Relaxed surfaces of Ti2Rh6B (Fm-3m)

Miller indices refer to the conventional cell with roughly a = 7.8 Å. A slab's termination, or an adsorbate's site, needn't be the most stable one. Unless it was free, the lattice is the bulk crystal's, which may come from another functional.

A (111) slab with N added as an adsorbate (B2NRh12Ti4), relaxed in RPBE with the first 9 atoms held:
19
Lattice="5.613 0 0 -2.8065 4.861 0 0 0 21.6476" pbc="T T F"
Rh 2.807 0.086 6.146
Rh 1.478 2.387 6.146
Rh 4.135 2.387 6.146
Ti 0 0 6.328
B 0 3.241 7.243
Ti 2.807 1.62 8.271
Rh 0 1.572 8.478
Rh -1.445 4.075 8.478
Rh 1.445 4.075 8.478
Rh 1.387 0.801 10.67
Rh 4.266 0.787 10.67
Rh 2.815 3.301 10.67
Ti -0.033 3.222 10.82
B 2.812 1.623 11.887
Ti 0.033 0.019 12.979
Rh -1.322 2.477 12.972
Rh 1.362 2.431 13.082
Rh -0.02 4.825 13.082
N 1.474 4.092 14.083

A (111) slab with N added as an adsorbate (B2NRh12Ti4), relaxed in RPBE with the first 9 atoms held:
19
Lattice="5.613 0 0 -2.8065 4.861 0 0 0 21.6476" pbc="T T F"
Rh 2.807 0.086 6.146
Rh 1.478 2.387 6.146
Rh 4.135 2.387 6.146
Ti 0 0 6.328
B 0 3.241 7.243
Ti 2.807 1.62 8.271
Rh 0 1.572 8.478
Rh -1.445 4.075 8.478
Rh 1.445 4.075 8.478
Rh 1.357 0.783 10.652
Rh 4.244 0.774 10.66
Rh 2.792 3.288 10.66
Ti -0.016 3.232 10.875
B 2.82 1.628 11.838
Rh -1.313 2.483 12.953
Ti 2.754 4.831 12.957
Rh 1.382 2.449 13.079
Rh 0.006 4.834 13.079
N 1.261 0.728 14.073
